Relaxed crystal structures

MnFe2IrO8 (C2/m), relaxed in r2SCAN:
{"group": "C2/m", "cell": {"a": 9.002, "b": 5.916, "c": 4.507, "beta": 91.51}, "sites": [["Mn", "2a", 0, 0, 0], ["Ir", "2b", 0, 0.5, 0], ["Fe", "4f", 0.25, 0.25, 0.5], ["O", "4i", 0.1509, 0, 0.297], ["O", "4i", 0.6474, 0, 0.3033], ["O", "8j", 0.0963, 0.2427, 0.8096]]}
